Relaxed crystal structures

CsEuAsS3 (P21/c), relaxed in r2SCAN+rVV10:
{"group": "P2_1/c", "cell": {"a": 9.386, "b": 8.332, "c": 8.781, "beta": 104.35}, "sites": [["Cs", "4e", 0.0902, 0.0734, 0.2237], ["Eu", "4e", 0.4388, 0.7205, 0.463], ["As", "4e", 0.2873, 0.0487, 0.651], ["S", "4e", 0.1824, 0.6895, 0.077], ["S", "4e", 0.2667, 0.0805, 0.8986], ["S", "4e", 0.4693, 0.0227, 0.2849]]}

KEuAsSe3 (P21/c), relaxed in r2SCAN+rVV10:
{"group": "P2_1/c", "cell": {"a": 9.208, "b": 8.411, "c": 8.958, "beta": 105.08}, "sites": [["K", "4e", 0.0911, 0.0671, 0.2354], ["Eu", "4e", 0.4325, 0.7142, 0.4698], ["As", "4e", 0.2649, 0.0555, 0.6387], ["Se", "4e", 0.1485, 0.6944, 0.0578], ["Se", "4e", 0.2401, 0.0944, 0.8957], ["Se", "4e", 0.4663, 0.0169, 0.2795]]}

CsEuAsTe3 (P21/c), relaxed in r2SCAN+rVV10:
{"group": "P2_1/c", "cell": {"a": 10.444, "b": 8.97, "c": 9.758, "beta": 102.59}, "sites": [["Cs", "4e", 0.0876, 0.0672, 0.2328], ["Eu", "4e", 0.4407, 0.7123, 0.4753], ["As", "4e", 0.2791, 0.0607, 0.6467], ["Te", "4e", 0.1687, 0.6925, 0.0564], ["Te", "4e", 0.2562, 0.0913, 0.9094], ["Te", "4e", 0.4684, 0.0157, 0.2824]]}

CsSrAsTe3 (P21/c), relaxed in r2SCAN+rVV10:
{"group": "P2_1/c", "cell": {"a": 10.483, "b": 9.195, "c": 9.83, "beta": 103.95}, "sites": [["Cs", "4e", 0.0928, 0.0642, 0.2324], ["Sr", "4e", 0.4345, 0.7117, 0.4762], ["As", "4e", 0.2725, 0.0584, 0.6458], ["Te", "4e", 0.1613, 0.6899, 0.0616], ["Te", "4e", 0.2506, 0.0945, 0.9044], ["Te", "4e", 0.4739, 0.0116, 0.2822]]}

RbEuAsSe3 (P21/c), relaxed in r2SCAN+rVV10:
{"group": "P2_1/c", "cell": {"a": 9.464, "b": 8.477, "c": 9.035, "beta": 104.38}, "sites": [["Rb", "4e", 0.0914, 0.0678, 0.2318], ["Eu", "4e", 0.4355, 0.7154, 0.4703], ["As", "4e", 0.2721, 0.0547, 0.6444], ["Se", "4e", 0.1601, 0.6927, 0.0622], ["Se", "4e", 0.2495, 0.0901, 0.9007], ["Se", "4e", 0.4686, 0.0171, 0.281]]}

CsEuAsSe3 (P21/c), relaxed in r2SCAN+rVV10:
{"group": "P2_1/c", "cell": {"a": 9.765, "b": 8.566, "c": 9.124, "beta": 103.74}, "sites": [["Cs", "4e", 0.0894, 0.0706, 0.228], ["Eu", "4e", 0.4392, 0.7178, 0.4673], ["As", "4e", 0.2847, 0.0527, 0.649], ["Se", "4e", 0.1751, 0.6911, 0.0672], ["Se", "4e", 0.2624, 0.0847, 0.9034], ["Se", "4e", 0.4669, 0.0214, 0.2832]]}

KCaAsTe3 (P21/c), relaxed in r2SCAN+rVV10:
{"group": "P2_1/c", "cell": {"a": 9.869, "b": 8.643, "c": 9.698, "beta": 104.22}, "sites": [["K", "4e", 0.0911, 0.0588, 0.2405], ["Ca", "4e", 0.4373, 0.7099, 0.4868], ["As", "4e", 0.2589, 0.0691, 0.6383], ["Te", "4e", 0.1478, 0.6955, 0.041], ["Te", "4e", 0.2407, 0.0969, 0.9041], ["Te", "4e", 0.4713, 0.005, 0.2841]]}
